Relaxed point defects in Al2BiP (I-42d)

Each is one defect in a periodic cell, named by the atoms that it adds and removes. Nearby atoms may have rearranged, and its site needn't be the most stable one. Unless it was free, the lattice is the bulk crystal's, which may come from another functional.

Sn in place of one P atom (Al24Bi12P11Sn, charge +3), relaxed in r2SCAN+rVV10:
48
Lattice="2.9507 -8.8521 -5.8252 2.9507 8.8521 -5.8252 8.8521 -2.9507 5.8252" pbc="T T T"
Bi 5.797 -3.004 -8.863
Al 4.295 1.2 -7.701
Al 7.306 -1.232 -7.548
Al 4.447 -4.741 -7.275
P 5.918 -5.875 -5.807
Bi 2.987 -2.952 -5.842
Bi 8.683 -2.819 -5.822
Bi 3.077 2.831 -5.828
Bi 8.901 2.836 -5.752
Sn 5.677 0.175 -5.623
Al 12.995 -4.432 -4.512
Al 10.566 -1.435 -4.48
Al 4.772 -7.406 -4.43
Al 4.762 4.437 -4.375
Al 7.083 -4.416 -4.327
Al 4.492 -1.72 -4.014
Al 7.179 1.632 -4.042
P 11.682 -3.034 -3.12
P 5.923 -8.862 -2.975
Bi 3.021 -5.877 -2.997
Bi 8.844 -5.904 -2.901
Bi 8.926 -0.065 -2.807
Bi 2.918 0.149 -2.826
P 5.905 3.12 -2.766
P 5.923 -3.051 -2.749
Al 10.363 -10.031 -1.537
Al 7.379 -7.704 -1.488
Al 10.329 -4.149 -1.47
Al 1.496 -1.84 -1.478
Al 10.341 1.786 -1.476
Al 7.388 -1.791 -1.372
Al 4.509 1.827 -1.367
Al 7.401 4.299 -1.391
Al 4.445 -4.255 -1.333
P 8.874 -8.888 -0.073
Bi 0.063 0.027 -0.089
P 8.834 2.952 -0.053
P 2.976 -2.958 -0.011
P 8.894 -2.985 0.023
Bi 5.95 0.023 0.021
Al 10.008 -7.42 1.4
Al 4.181 -1.48 1.419
Al 10.009 -1.456 1.432
Al 7.684 -4.444 1.454
Al 7.683 1.527 1.466
P 8.888 -5.943 2.887
Bi 5.934 -2.935 2.881
P 8.882 0.045 2.879

Sn in place of one P atom (Al64Bi32P31Sn, charge -1), relaxed in r2SCAN+rVV10:
128
Lattice="0 -11.8027 -11.6503 -11.8027 0 -11.6503 11.8027 0 -11.6503" pbc="T T T"
Al -1.595 -10.586 -30.708
P 0.003 -5.91 -29.115
Al -4.693 -10.323 -27.675
Al -1.189 -7.396 -27.671
Al 1.221 -10.185 -27.551
Bi 2.953 -11.793 -26.199
P -5.893 -8.859 -26.211
P 5.897 -8.853 -26.202
P -0.002 -2.953 -26.211
P -0.008 -8.767 -26.117
Al -7.377 -10.042 -24.763
Al -1.491 -10.038 -24.751
Al 4.411 -10.044 -24.754
Al -4.416 -7.665 -24.76
Al -1.493 -4.142 -24.766
Al 1.487 -7.617 -24.705
Bi -5.879 -11.799 -23.324
P -2.956 -8.85 -23.283
P 2.955 -8.846 -23.28
Bi -0.012 -5.88 -23.292
Al -10.04 -10.329 -21.855
Al 7.61 -10.326 -21.896
Al -4.148 -4.432 -21.851
Al 1.749 -4.429 -21.851
Al -1.776 -1.473 -21.857
Al -4.142 -10.334 -21.84
Al 1.758 -10.333 -21.843
Al -7.663 -7.376 -21.848
Al -1.766 -7.362 -21.842
Al 4.138 -7.362 -21.834
P -8.771 -11.795 -20.47
Bi -5.9 -8.851 -20.388
Bi -0.006 -8.85 -20.389
Bi 5.901 -8.838 -20.387
P -8.857 -5.916 -20.382
P -2.953 -5.892 -20.385
P 2.943 -5.893 -20.385
P 8.851 -5.906 -20.384
Bi 0.001 -2.959 -20.421
Bi 5.891 -2.963 -20.387
Al 1.582 -1.216 -19.061
Al -7.376 -10.616 -18.934
Al -1.473 -10.613 -18.93
Al 4.436 -10.609 -18.937
Al -10.336 -7.114 -18.928
Al -4.433 -7.081 -18.939
Al 1.461 -7.079 -18.934
Al 7.364 -7.069 -18.914
Al -7.377 -4.727 -18.937
Al -1.473 -4.693 -18.935
Al 4.429 -4.73 -18.913
Al -4.437 -1.188 -18.938
P 5.901 -11.799 -17.471
Bi -2.959 -8.85 -17.48
Bi -8.815 -8.833 -17.461
Bi 2.948 -8.847 -17.486
Bi 8.834 -8.828 -17.503
P -5.904 -5.904 -17.477
P -0.011 -5.896 -17.47
P 5.896 -5.901 -17.462
Bi -8.85 -2.956 -17.479
Bi -2.992 -2.973 -17.469
Bi 2.957 -2.972 -17.505
Bi 8.846 -2.957 -17.485
Sn -0.005 0 -17.458
P 5.893 -0.005 -17.468
Al -4.726 -10.322 -16.021
Al 1.189 -10.317 -16.024
Al -7.068 -7.38 -16.031
Al -1.198 -7.378 -16.02
Al 4.721 -7.391 -16.019
Al -10.611 -4.427 -16.017
Al -4.74 -4.422 -16.034
Al 1.183 -4.412 -16.024
Al 7.075 -4.415 -16.018
Al -7.083 -1.482 -16.022
Al 4.685 -1.483 -16.024
Al -1.226 -1.625 -15.907
P -0.007 -8.851 -14.562
Bi -8.842 -5.905 -14.57
Bi -2.966 -5.897 -14.573
Bi 2.95 -5.906 -14.582
Bi 8.844 -5.902 -14.58
P -5.901 -2.949 -14.553
P 5.885 -2.948 -14.56
Bi -2.956 -0.013 -14.554
P 0.004 -3.039 -14.47
Al -1.491 -10.041 -13.111
Al -4.422 -7.659 -13.115
Al 1.485 -7.663 -13.117
Al -1.491 -4.186 -13.056
Al -7.386 -4.139 -13.114
Al 4.41 -4.144 -13.11
Al -10.322 -1.76 -13.111
Al -4.414 -1.756 -13.106
Al 1.487 -1.772 -13.101
Al 7.368 -1.761 -13.115
P 2.953 -8.851 -11.658
P -2.959 -8.844 -11.652
Bi -5.904 -5.899 -11.654
Bi 5.897 -5.905 -11.661
P -8.853 -2.954 -11.652
P 8.837 -2.954 -11.659
Bi -0.001 -0.003 -11.654
Bi 5.873 -0.004 -11.674
Bi 0.006 -5.924 -11.641
P -2.96 -2.955 -11.631
P 2.951 -2.959 -11.632
Al -1.757 -7.371 -10.198
Al -4.144 -4.435 -10.183
Al 1.762 -4.446 -10.19
Al -7.619 -1.472 -10.245
Al -1.761 -1.472 -10.191
Al 4.136 -1.472 -10.191
Bi -0.013 -8.843 -8.765
P 8.761 -0.006 -8.82
Bi 0.001 -2.957 -8.736
Bi 5.891 -2.958 -8.738
P -2.953 -0.005 -8.728
P 2.948 0.001 -8.729
Al -1.467 -4.727 -7.28
Al -4.444 -1.194 -7.285
Al 1.469 -1.192 -7.279
P -0.003 -0.002 -5.817
Al -1.196 -1.488 -4.373
Bi -2.958 -0.003 -2.923
Bi 2.95 0.001 -2.924
Bi -0.007 0.001 -0.01

Sn in place of one P atom (Al64Bi32P31Sn, charge +1), relaxed in r2SCAN+rVV10:
128
Lattice="0 -11.8027 -11.6503 -11.8027 0 -11.6503 11.8027 0 -11.6503" pbc="T T T"
Al -1.642 -10.495 -30.747
Bi 2.851 -8.937 -29.139
Al -4.722 -10.3 -27.685
Al -1.213 -7.378 -27.67
Al 1.211 -10.298 -27.373
P 5.871 -8.864 -26.245
P -5.895 -8.847 -26.201
Bi 2.918 -5.911 -26.248
Bi -3.004 -11.745 -26.143
P -0.064 -8.794 -26.114
Al -7.381 -10.044 -24.77
Al -1.496 -4.124 -24.773
Al -1.513 -10.016 -24.668
Al 4.42 -10.023 -24.749
Al -4.427 -7.656 -24.739
Al 1.473 -7.627 -24.714
Bi -5.879 -11.793 -23.334
P 2.939 -8.854 -23.295
Bi -5.905 -5.902 -23.281
Bi -0.03 -5.875 -23.299
P -2.981 -8.823 -23.234
Al -10.047 -10.343 -21.879
Al 7.608 -10.307 -21.925
Al 4.143 -7.375 -21.857
Al 1.794 -4.451 -21.89
Al -1.765 -1.457 -21.872
Al -4.162 -10.336 -21.817
Al 1.757 -10.332 -21.835
Al -7.678 -7.38 -21.841
Al -1.765 -7.347 -21.81
Al -4.134 -4.424 -21.838
P 8.764 -11.791 -20.493
Bi 0.006 -2.994 -20.472
P 2.947 -11.798 -20.376
Bi -0.005 -8.85 -20.385
Bi -5.926 -8.844 -20.366
Bi 5.901 -8.843 -20.408
P -8.86 -5.933 -20.353
P -2.95 -5.87 -20.351
P 2.952 -5.91 -20.403
Bi -5.884 -2.957 -20.362
Bi 5.889 -2.973 -20.406
Al 1.668 -1.317 -19.109
Al -7.385 -10.648 -18.941
Al -1.478 -10.62 -18.939
Al 4.434 -10.601 -18.942
Al -10.385 -7.104 -18.93
Al -4.43 -7.086 -18.929
Al 1.479 -7.092 -18.939
Al 7.351 -7.066 -18.94
Al 4.45 -4.758 -18.941
Al -7.383 -4.715 -18.931
Al -1.43 -4.698 -18.92
Al -4.422 -1.154 -18.936
Sn -0.003 -0.034 -17.625
P 5.903 -11.79 -17.477
Bi -2.958 -8.858 -17.487
Bi 2.956 -8.849 -17.481
Bi 8.811 -8.805 -17.493
P -5.908 -5.902 -17.478
P 0.014 -5.907 -17.465
P 5.901 -5.911 -17.466
P 11.775 -5.903 -17.469
Bi 2.991 -3.021 -17.496
Bi 8.835 -2.961 -17.485
Bi -2.863 -2.863 -17.476
P 5.889 -0.018 -17.481
Al -4.724 -10.336 -16.04
Al 1.191 -10.33 -16.038
Al -7.121 -7.39 -16.035
Al -1.179 -7.401 -16.036
Al 4.719 -7.387 -16.017
Al -10.638 -4.409 -16.039
Al -4.694 -4.412 -16.033
Al 1.201 -4.432 -16.017
Al 7.079 -4.428 -16.018
Al -7.09 -1.474 -16.039
Al 4.72 -1.515 -16.042
Al -1.198 -1.497 -15.716
P 0.004 -8.865 -14.573
Bi -2.936 -5.898 -14.599
Bi 2.96 -5.91 -14.563
Bi 8.838 -5.9 -14.56
P 5.89 -2.965 -14.553
P -5.888 -2.945 -14.591
P 0.05 -3.023 -14.457
Bi 2.992 -0.081 -14.496
Al -4.444 -7.657 -13.159
Al -7.373 -4.153 -13.158
Al -1.49 -10.044 -13.133
Al 1.486 -7.681 -13.125
Al -1.49 -4.185 -13.062
Al 4.418 -4.151 -13.09
Al -10.323 -1.766 -13.133
Al -4.434 -1.782 -13.097
Al 7.374 -1.766 -13.12
Al 1.495 -1.801 -13.011
P 2.955 -8.855 -11.658
P -2.974 -8.839 -11.701
Bi -5.909 -5.906 -11.689
Bi 0.018 -5.93 -11.653
P -8.841 -2.97 -11.699
P 8.841 -2.95 -11.653
Bi 5.866 -0.018 -11.684
P -2.958 -2.96 -11.644
P 2.972 -2.987 -11.581
Bi -0.009 -0.003 -11.634
Al -7.611 -1.5 -10.277
Al -1.798 -7.359 -10.244
Al 1.753 -4.461 -10.16
Al -4.156 -4.441 -10.206
Al -1.776 -1.48 -10.187
Al 4.148 -1.47 -10.162
P -8.765 -0.008 -8.854
Bi -0.016 -8.814 -8.826
P -2.964 -5.906 -8.756
Bi -0.012 -2.96 -8.738
P -2.962 -0.009 -8.729
Al -1.494 -4.721 -7.293
Al -4.446 -1.209 -7.296
Al 1.46 -1.189 -7.288
Bi 2.944 -2.948 -5.837
P -0.009 -0.003 -5.828
Al -1.205 -1.482 -4.388
P -0.015 -2.944 -2.924
Bi -2.964 -0.005 -2.93
Bi 2.954 -0.002 -2.929
Bi -0.004 -0.003 -0.035

Sn in place of one P atom (Al64Bi32P31Sn, atomic moments summing to 0.6 μB), relaxed in r2SCAN+rVV10:
128
Lattice="0 -11.8027 -11.6503 -11.8027 0 -11.6503 11.8027 0 -11.6503" pbc="T T T"
Al -1.623 -10.537 -30.732
Bi 2.925 -8.876 -29.117
P -0.003 -5.909 -29.117
Al -4.706 -10.317 -27.687
Al -1.202 -7.383 -27.672
Al 1.222 -10.237 -27.45
Bi -2.986 -11.779 -26.165
P -5.893 -8.857 -26.213
P 5.882 -8.858 -26.215
Bi 2.949 -5.908 -26.219
P -0.034 -8.773 -26.115
Al -7.377 -10.041 -24.768
Al -4.423 -7.665 -24.756
Al -1.494 -4.138 -24.769
Al -1.495 -10.03 -24.71
Al 4.415 -10.034 -24.74
Al 1.482 -7.621 -24.702
Bi -5.885 -11.795 -23.323
P 2.945 -8.85 -23.278
P -2.969 -8.84 -23.266
Bi -0.02 -5.881 -23.291
Al -10.043 -10.333 -21.867
Al 7.608 -10.315 -21.902
Al -7.668 -7.379 -21.853
Al -4.147 -4.43 -21.855
Al 1.766 -4.436 -21.863
Al -1.775 -1.47 -21.867
Al -4.15 -10.333 -21.828
Al 1.756 -10.331 -21.831
Al -1.77 -7.36 -21.83
Al 4.136 -7.371 -21.832
P -8.774 -11.801 -20.48
Bi -5.915 -8.848 -20.379
Bi -0.009 -8.848 -20.382
Bi 5.901 -8.84 -20.386
P -8.854 -5.923 -20.374
P -2.96 -5.885 -20.377
P 2.943 -5.899 -20.387
P 8.847 -5.901 -20.386
Bi -5.897 -2.961 -20.379
Bi -0.005 -2.975 -20.441
Bi 5.888 -2.962 -20.387
Al 1.607 -1.267 -19.083
Al -7.384 -10.627 -18.937
Al -1.478 -10.616 -18.928
Al 4.429 -10.608 -18.933
Al -10.351 -7.107 -18.932
Al -4.435 -7.087 -18.937
Al 1.466 -7.083 -18.931
Al 7.357 -7.064 -18.922
Al -7.38 -4.72 -18.937
Al -1.465 -4.701 -18.936
Al 4.432 -4.737 -18.923
Al -4.433 -1.177 -18.938
P 5.901 -11.8 -17.475
Bi -2.963 -8.852 -17.48
Bi 2.946 -8.849 -17.48
Bi 8.824 -8.815 -17.499
P -5.908 -5.903 -17.476
P -0.009 -5.898 -17.47
P 5.893 -5.902 -17.464
Bi -8.85 -2.955 -17.477
Bi 2.965 -2.986 -17.5
Bi 8.844 -2.956 -17.479
Bi -2.937 -2.928 -17.473
Sn -0.007 0 -17.53
P 5.888 -0.004 -17.474
Al -4.728 -10.326 -16.025
Al 1.184 -10.322 -16.023
Al -7.095 -7.384 -16.025
Al -1.199 -7.38 -16.023
Al 4.717 -7.389 -16.018
Al -10.617 -4.425 -16.019
Al -4.72 -4.421 -16.026
Al 1.189 -4.423 -16.026
Al 7.073 -4.418 -16.018
Al -7.087 -1.479 -16.024
Al 4.694 -1.488 -16.035
Al -1.235 -1.571 -15.802
P -0.009 -8.851 -14.567
Bi -2.96 -5.897 -14.569
Bi 2.95 -5.907 -14.574
Bi 8.839 -5.899 -14.571
P 11.797 -2.953 -14.565
P -5.893 -2.945 -14.565
P 5.881 -2.949 -14.563
Bi 8.838 -0.001 -14.57
P 0.026 -3.031 -14.466
Bi 2.976 -0.025 -14.512
Al -1.491 -10.038 -13.118
Al -4.442 -7.659 -13.123
Al 1.479 -7.668 -13.12
Al -1.492 -4.183 -13.054
Al -7.374 -4.144 -13.123
Al 4.411 -4.144 -13.107
Al -10.327 -1.765 -13.116
Al -4.427 -1.769 -13.091
Al 1.487 -1.777 -13.06
Al 7.363 -1.765 -13.117
Bi -0.008 -11.802 -11.67
P 2.951 -8.854 -11.662
P -2.969 -8.842 -11.67
Bi -5.907 -5.901 -11.653
Bi 5.894 -5.904 -11.658
P -8.849 -2.961 -11.67
P 8.837 -2.951 -11.66
Bi 5.874 -0.009 -11.672
Bi 0.009 -5.923 -11.641
P -2.956 -2.953 -11.63
P 2.959 -2.968 -11.615
Bi -0.004 -0.002 -11.637
Al -7.622 -1.487 -10.252
Al -1.782 -7.366 -10.213
Al -4.148 -4.43 -10.182
Al 1.761 -4.446 -10.177
Al -1.766 -1.476 -10.179
Al 4.141 -1.475 -10.178
Bi -0.012 -8.828 -8.791
P 8.76 -0.002 -8.83
Bi -0.002 -2.96 -8.731
P -2.959 -0.004 -8.725
P 2.947 -0.001 -8.725
Al -1.477 -4.722 -7.277
Al -4.442 -1.197 -7.281
Al 1.467 -1.192 -7.276
P -0.007 -0.003 -5.819
Al -1.198 -1.483 -4.372
Bi 2.95 -0.002 -2.92

Sn in place of one P atom (Al64Bi32P31Sn, charge +2, atomic moments summing to 0.6 μB), relaxed in r2SCAN+rVV10:
128
Lattice="0 -11.8027 -11.6503 -11.8027 0 -11.6503 11.8027 0 -11.6503" pbc="T T T"
Al -1.719 -10.476 -30.746
Sn 0.036 -11.741 -29.275
Bi 2.886 -8.922 -29.133
Al -4.755 -10.29 -27.687
Al -1.211 -7.358 -27.656
Al 1.238 -10.24 -27.351
P 5.877 -8.859 -26.235
Bi 2.929 -5.901 -26.23
Bi -3.006 -11.7 -26.145
P -0.055 -8.757 -26.092
Al -7.381 -10.046 -24.764
Al -1.495 -4.114 -24.767
Al -1.493 -9.999 -24.651
Al 4.415 -10.002 -24.746
Al -4.429 -7.652 -24.736
Al 1.484 -7.597 -24.683
Bi -5.85 -11.783 -23.335
Bi -0.008 -11.8 -23.271
P -8.846 -8.862 -23.296
P 2.941 -8.847 -23.278
Bi -5.911 -5.9 -23.28
Bi -0.032 -5.847 -23.274
P -2.979 -8.814 -23.232
Al -10.031 -10.366 -21.871
Al 7.582 -10.309 -21.925
Al 1.808 -4.432 -21.872
Al -1.765 -1.457 -21.868
Al -4.142 -10.331 -21.806
Al 1.757 -10.328 -21.822
Al -7.674 -7.382 -21.837
Al 4.145 -7.364 -21.841
Al -1.764 -7.344 -21.804
Al -4.137 -4.426 -21.839
Bi 0.005 -2.981 -20.45
P 2.938 -11.8 -20.367
Bi -5.916 -8.843 -20.369
Bi -0.004 -8.843 -20.379
Bi 5.894 -8.848 -20.388
P -2.953 -5.869 -20.351
P 2.955 -5.896 -20.389
P 8.835 -5.908 -20.38
Bi -5.897 -2.962 -20.375
Bi 5.899 -2.96 -20.387
P -8.855 -5.937 -20.348
Al 1.679 -1.307 -19.088
Al -7.363 -10.645 -18.936
Al -1.467 -10.615 -18.925
Al 4.418 -10.605 -18.932
Al -10.372 -7.085 -18.904
Al -4.424 -7.089 -18.926
Al 1.48 -7.089 -18.936
Al 7.325 -7.054 -18.928
Al -7.38 -4.716 -18.925
Al -1.427 -4.714 -18.923
Al 4.449 -4.741 -18.931
Al -4.452 -1.162 -18.938
P 5.891 -11.791 -17.473
Bi -2.953 -8.855 -17.48
Bi 2.95 -8.845 -17.475
Bi 8.798 -8.783 -17.475
P -5.899 -5.9 -17.476
P 0.014 -5.912 -17.462
P 5.885 -5.898 -17.452
P 11.78 -5.892 -17.454
Bi 2.986 -3.012 -17.477
Bi 8.839 -2.959 -17.471
Bi -2.887 -2.886 -17.501
P 5.903 -0.013 -17.471
Al -4.713 -10.328 -16.028
Al 1.192 -10.331 -16.03
Al -7.105 -7.372 -16.019
Al -1.177 -7.403 -16.028
Al 4.701 -7.38 -16.008
Al -10.629 -4.401 -16.023
Al -4.691 -4.426 -16.023
Al 1.192 -4.438 -16.014
Al 7.077 -4.419 -16.01
Al -7.093 -1.477 -16.029
Al 4.736 -1.508 -16.039
Al -1.282 -1.541 -15.727
Bi 2.957 -11.801 -14.574
P 0.002 -8.87 -14.567
Bi -2.927 -5.904 -14.583
P -5.873 -2.943 -14.588
Bi 8.839 -0.006 -14.57
P 5.898 -8.835 -14.545
Bi 2.944 -5.903 -14.547
Bi 8.834 -5.893 -14.548
P 0.037 -3.019 -14.467
P 5.886 -2.962 -14.544
Bi 2.997 -0.085 -14.497
Al -1.488 -10.047 -13.125
Al -4.44 -7.655 -13.142
Al 1.488 -7.702 -13.12
Al -7.361 -4.146 -13.145
Al 4.41 -4.147 -13.085
Al -10.316 -1.761 -13.127
Al -4.419 -1.793 -13.098
Al 7.374 -1.764 -13.111
Al -1.492 -4.195 -13.041
Al 1.475 -1.793 -13.012
P -2.974 -8.85 -11.685
Bi -5.904 -5.903 -11.672
P -8.832 -2.961 -11.691
Bi 5.837 -0.026 -11.686
Bi 0.028 -5.966 -11.623
P -2.947 -2.954 -11.63
P 2.955 -2.985 -11.587
P 8.839 -2.948 -11.646
Al -7.592 -1.502 -10.276
Al -1.83 -7.373 -10.212
Al -4.153 -4.438 -10.192
Al -1.766 -1.474 -10.17
Al 4.125 -1.475 -10.156
Al 1.754 -4.46 -10.149
Bi 0.013 -8.819 -8.798
P -8.742 -0.013 -8.841
P 8.742 0.001 -8.844
Bi -0.009 -2.962 -8.726
P -2.951 -0.004 -8.715
Al -1.489 -4.715 -7.278
Al -4.43 -1.201 -7.281
Al 1.46 -1.193 -7.273
Bi 2.949 -2.951 -5.829
P -0.006 -0.004 -5.818
Al -1.2 -1.48 -4.376
P -0.01 -2.94 -2.912
Bi -0.002 -0.004 -0.026
